Relaxed structures: InAs0.4375P0.5625/In0.375Al0.625As on InAs0.25P0.75(001)

Each layer is strained to the substrate's lattice, and an alloy is one quasirandom cell.

Bulk InAs0.4375P0.5625, strained in its (001) plane (7 As, 16 In and 9 P atoms), relaxed in r2SCAN+rVV10:
32
Lattice="8.3934 0 0 0 8.3934 0 0 0 12.0221" pbc="T T T"
In 4.205 4.243 0.79
In 8.388 4.199 0.837
In 4.244 8.346 0.752
In 8.344 8.392 0.799
P 2.115 4.214 2.278
P 6.281 4.211 2.279
As 2.113 8.38 2.278
P 6.278 8.378 2.283
In 6.25 2.1 3.712
In 2.148 2.14 3.768
In 2.1 6.256 3.814
In 6.292 6.292 3.759
As 8.375 2.103 5.248
P 4.217 6.289 5.247
P 8.372 6.288 5.244
P 4.22 2.105 5.25
In 4.245 4.199 6.713
In 8.35 8.344 6.75
In 4.239 8.391 6.703
In 8.343 4.244 6.759
As 2.112 4.213 8.238
P 6.278 4.212 8.243
As 2.113 8.377 8.237
P 6.279 8.377 8.242
In 6.292 2.104 9.682
In 6.248 6.289 9.73
In 2.099 2.098 9.769
In 2.147 6.295 9.818
As 4.222 2.107 11.286
As 8.366 2.109 11.283
P 4.224 6.285 11.284
As 8.369 6.286 11.279

Bulk In0.375Al0.625As, strained in its (001) plane (In0.375Al0.625As), relaxed in r2SCAN+rVV10:
{"group": "Pm", "cell": {"a": 8.393, "b": 8.393, "c": 11.388, "beta": 90.0}, "sites": [["Al", "1a", 0.5038, 0, 0.0574], ["Al", "1b", 0.5038, 0.5, 0.5671], ["Al", "1b", 0.5039, 0.5, 0.0579], ["Al", "1b", 0.9963, 0.5, 0.0587], ["Al", "2c", 0.254, 0.2537, 0.8175], ["Al", "2c", 0.746, 0.2537, 0.3077], ["Al", "2c", 0.7467, 0.2537, 0.8166], ["As", "1a", 0.2496, 0, 0.4375], ["As", "1a", 0.2629, 0, 0.9323], ["As", "1a", 0.737, 0, 0.9275], ["As", "1a", 0.7495, 0, 0.422], ["As", "1b", 0.2502, 0.5, 0.9418], ["As", "1b", 0.2622, 0.5, 0.4476], ["As", "1b", 0.7362, 0.5, 0.432], ["As", "1b", 0.7502, 0.5, 0.9372], ["As", "2c", 0.5016, 0.2629, 0.6956], ["As", "2c", 0.5121, 0.2501, 0.1753], ["As", "2c", 0.9883, 0.263, 0.1852], ["As", "2c", 0.9992, 0.2499, 0.7055], ["In", "1a", 0.5048, 0, 0.5671], ["In", "1a", 0.9945, 0, 0.5671], ["In", "1a", 0.9964, 0, 0.058], ["In", "1b", 0.9947, 0.5, 0.5672], ["In", "2c", 0.2542, 0.2544, 0.3074]]}

A superlattice of the two layers (15 Al, 33 As, 33 In and 15 P atoms), relaxed in r2SCAN:
96
Lattice="8.3934 0 0 0 8.3934 0 0 0 35.1232" pbc="T T T"
In 4.234 8.325 0.717
In 8.355 8.339 0.727
In 0.005 4.247 0.772
In 4.192 4.26 0.8
P 6.3 4.232 2.24
As 2.103 8.358 2.244
P 6.29 8.356 2.226
P 2.095 4.235 2.264
In 2.135 2.135 3.724
In 6.264 2.095 3.654
In 6.296 6.296 3.741
In 2.095 6.261 3.813
P 4.225 2.103 5.198
As 8.371 2.101 5.221
P 4.221 6.289 5.232
P 8.367 6.29 5.238
In 4.24 0.006 6.679
In 4.246 4.19 6.688
In 8.343 4.239 6.744
In 8.348 8.348 6.736
As 2.115 4.211 8.227
P 6.277 4.21 8.231
As 2.114 8.377 8.222
P 6.277 8.379 8.226
In 6.293 2.1 9.671
In 6.251 6.292 9.722
In 2.095 2.094 9.762
In 2.145 6.297 9.814
As 4.223 2.095 11.273
As 8.362 2.105 11.282
P 4.227 6.295 11.281
As 8.367 6.287 11.292
In 8.337 0.005 12.841
In 4.21 4.236 12.786
In 4.249 8.351 12.788
In 8.381 4.19 12.87
P 2.133 4.196 14.278
P 6.26 4.194 14.304
As 2.115 8.392 14.317
P 6.274 8.389 14.345
In 6.225 2.113 15.793
In 2.17 2.154 15.815
In 2.119 6.236 15.805
In 6.272 6.273 15.785
P 8.387 6.192 17.22
As 8.388 2.197 17.291
P 4.201 6.288 17.304
P 4.204 2.103 17.389
Al 4.205 4.236 18.584
Al 8.386 4.278 18.612
Al 4.196 8.353 18.583
In 0.003 8.319 18.651
As 2.109 4.312 19.931
As 6.285 4.312 19.946
As 2.229 8.287 20.057
As 6.166 8.287 20.055
In 2.138 2.14 21.433
In 6.255 2.135 21.437
Al 2.142 6.26 21.457
Al 6.252 6.263 21.461
As 0.001 6.291 22.751
As 0.001 2.093 22.92
As 4.196 6.179 22.886
As 4.196 2.202 23.041
In 0 4.234 24.406
Al 4.197 4.224 24.414
In 0.001 8.348 24.407
In 4.196 8.354 24.415
As 2.207 4.21 25.875
As 6.186 4.21 25.875
As 2.097 8.389 25.991
As 6.297 8.388 25.99
Al 2.131 2.134 27.267
Al 6.263 2.135 27.268
Al 2.132 6.267 27.257
Al 6.262 6.266 27.258
As 0.001 6.179 28.517
As 0.001 2.215 28.567
As 4.196 6.296 28.641
As 4.196 2.102 28.69
Al 0.004 4.227 30.005
Al 4.194 4.229 30.021
In -0.001 8.368 29.983
Al 4.198 8.365 30.028
As 2.095 4.293 31.366
As 6.3 4.296 31.351
As 2.188 8.302 31.449
As 6.206 8.303 31.452
Al 6.287 6.268 32.846
In 2.115 2.121 32.874
In 6.28 2.134 32.865
Al 2.108 6.277 32.854
As 4.201 6.257 34.208
As 8.39 6.28 34.196
As 4.202 2.125 34.432
As 8.39 2.109 34.395
